Relaxed structures: Fm-3m LiBr(100) on I4mm BaSrTi2O6(110) [perovskite (100)]

2 cells of LiBr(100) on 1 of BaSrTi2O6(110), with [010] along [1-11]; the film is strained by +3.0% and +2.5% in the plane and −1.5% along its normal. The learned potential PET-MAD placed the film on the substrate, for up to three pairs of terminations. DFT then relaxed up to 6 Å on each side of the interface, with the rest of the substrate held and the rest of the film rigid, and the same atoms of each slab alone.

The interface (5 Ba, 14 Br, 14 Li, 30 O, 5 Sr and 10 Ti atoms), relaxed in r2SCAN+rVV10:
78
Lattice="5.5915 0 0 -0.0288 5.5914 0 0 0 50.4" pbc="T T F"
O 2.719 0.034 6.993
Ba 2.768 2.816 6.982
O 5.54 2.867 6.993
Sr 0 0.008 7.268
Ti 2.793 0.007 8.89
O 4.146 1.434 8.902
O 1.347 1.451 8.918
Ti -0.013 2.805 8.89
O 1.335 4.23 8.934
O 4.117 4.235 8.915
Ba 5.572 0.024 10.947
O 2.752 0.059 10.92
Sr 2.778 2.807 10.943
O 5.513 2.838 10.92
O 1.331 1.457 12.876
O 4.134 1.45 12.871
Ti -0.013 2.795 12.876
O 1.324 4.246 12.882
O 4.112 4.253 12.876
Ti 2.768 5.59 12.876
O 2.739 0.049 14.848
Sr 5.584 0.007 14.848
Ba 2.758 2.819 14.848
O 5.528 2.852 14.848
O 1.331 1.457 16.82
O 4.134 1.45 16.825
Ti -0.013 2.795 16.82
O 1.324 4.246 16.815
O 4.112 4.253 16.82
Ti 2.768 5.59 16.82
Ba 5.568 0.024 18.792
O 2.747 0.056 18.792
Sr 2.774 2.803 18.792
O 5.521 2.845 18.792
O 1.338 1.479 20.756
O 4.148 1.468 20.754
Ti 5.56 2.755 20.755
O 1.334 4.267 20.761
O 4.11 4.264 20.755
Ti 2.75 5.55 20.754
O 2.753 0.063 22.722
O 5.533 2.889 22.725
Sr 5.538 5.559 22.721
Ba 2.745 2.803 22.777
Ti 5.541 2.685 24.642
Ti 2.744 5.519 24.643
O 1.267 1.432 24.661
O 4.171 1.478 24.668
O 1.327 4.328 24.681
O 4.175 4.368 24.675
Li -0.021 5.437 25.857
Br 2.746 0.179 27.292
Br 5.534 3.003 27.286
Li 2.756 2.941 27.421
Br 2.738 2.959 29.994
Li 2.751 0.154 30.087
Br 5.548 0.167 30.064
Li 5.535 2.934 30.094
Br 2.753 0.164 32.713
Li 5.549 0.164 32.713
Li 2.738 2.959 32.713
Br 5.534 2.959 32.713
Li 2.753 0.164 35.392
Br 5.549 0.164 35.392
Br 2.738 2.959 35.392
Li 5.534 2.959 35.392
Br 2.753 0.164 38.071
Li 5.549 0.164 38.071
Li 2.738 2.959 38.071
Br 5.534 2.959 38.071
Br 5.548 0.161 40.71
Br 2.738 2.957 40.71
Li 2.768 0.173 40.789
Li 5.549 2.969 40.789
Li 5.551 0.169 43.248
Li 2.74 2.964 43.248
Br 2.755 0.163 43.465
Br 5.536 2.959 43.465

The strained slab of Fm-3m LiBr(100) alone (14 Br and 14 Li atoms), relaxed in r2SCAN+rVV10:
28
Lattice="5.5915 0 0 -0.0288 5.5914 0 0 0 30.24" pbc="T T F"
Br 2.755 0.166 7.048
Br 5.537 2.961 7.048
Li 5.549 0.167 7.265
Li 2.739 2.963 7.265
Li 2.755 0.168 9.723
Li 5.536 2.963 9.723
Br 5.552 0.166 9.802
Br 2.741 2.962 9.802
Br 2.754 0.167 12.441
Li 5.55 0.167 12.441
Li 2.74 2.962 12.441
Br 5.536 2.962 12.441
Li 2.754 0.167 15.12
Br 5.55 0.167 15.12
Br 2.74 2.962 15.12
Li 5.536 2.962 15.12
Br 2.754 0.167 17.799
Li 5.55 0.167 17.799
Li 2.74 2.962 17.799
Br 5.536 2.962 17.799
Br 5.55 0.164 20.438
Br 2.739 2.96 20.438
Li 2.769 0.176 20.517
Li 5.551 2.972 20.517
Li 5.552 0.172 22.975
Li 2.742 2.967 22.975
Br 2.756 0.166 23.192
Br 5.538 2.962 23.192

The interface (5 Ba, 14 Br, 14 Li, 30 O, 5 Sr and 10 Ti atoms), relaxed in r2SCAN+rVV10:
78
Lattice="5.5915 0 0 -0.0288 5.5914 0 0 0 50.4" pbc="T T F"
O 4.052 1.434 6.835
O 1.283 1.476 6.841
O 1.266 4.208 6.829
O 4.03 4.243 6.847
Ti 2.86 0.03 6.947
Ti 0.057 2.826 6.945
Ba 5.584 0.033 8.748
Sr 2.8 2.828 8.669
O 2.732 0.042 8.806
O 5.501 2.837 8.804
Ti 2.846 0.019 10.798
O 1.295 1.448 10.789
O 4.104 1.436 10.772
Ti 0.034 2.813 10.798
O 1.292 4.233 10.787
O 4.089 4.255 10.778
O 2.739 0.049 12.743
Sr 5.584 0.007 12.743
Ba 2.758 2.819 12.743
O 5.528 2.852 12.743
O 1.331 1.457 14.715
O 4.134 1.45 14.72
Ti -0.013 2.795 14.715
O 1.324 4.246 14.71
O 4.112 4.253 14.715
Ti 2.768 5.59 14.715
Ba 5.568 0.024 16.687
O 2.747 0.056 16.687
Sr 2.774 2.803 16.687
O 5.521 2.845 16.687
O 1.331 1.457 18.659
O 4.134 1.45 18.654
Ti -0.013 2.795 18.659
O 1.324 4.246 18.664
O 4.112 4.253 18.659
Ti 2.768 5.59 18.659
O 2.738 0.045 20.625
Sr 5.582 0.016 20.594
Ba 2.756 2.823 20.597
O 5.532 2.846 20.625
Ti 2.789 0.024 22.641
O 1.342 1.445 22.601
O 4.142 1.436 22.594
Ti 5.568 2.819 22.639
O 1.333 4.23 22.602
O 4.125 4.243 22.594
Sr 2.764 2.827 24.294
Ba 5.568 0.033 24.468
O 2.759 0.043 24.585
O 5.514 2.834 24.585
Li 2.77 0.04 26.668
Li 5.524 2.835 26.655
Br 2.697 2.827 27.233
Br 5.5 0.028 27.49
Br 2.71 0.029 30.01
Br 5.493 2.824 30.017
Li 5.504 0.031 30.143
Li 2.694 2.826 30.103
Li 2.711 0.028 32.743
Br 5.507 0.028 32.743
Br 2.697 2.824 32.743
Li 5.492 2.824 32.743
Br 2.711 0.028 35.422
Li 5.507 0.028 35.422
Li 2.697 2.824 35.422
Br 5.492 2.824 35.422
Li 2.711 0.028 38.101
Br 5.507 0.028 38.101
Br 2.697 2.824 38.101
Li 5.492 2.824 38.101
Br 2.71 0.026 40.739
Br 5.492 2.822 40.739
Li 5.522 0.038 40.819
Li 2.712 2.834 40.819
Li 2.713 0.033 43.277
Li 5.494 2.829 43.277
Br 5.509 0.028 43.494
Br 2.699 2.823 43.494
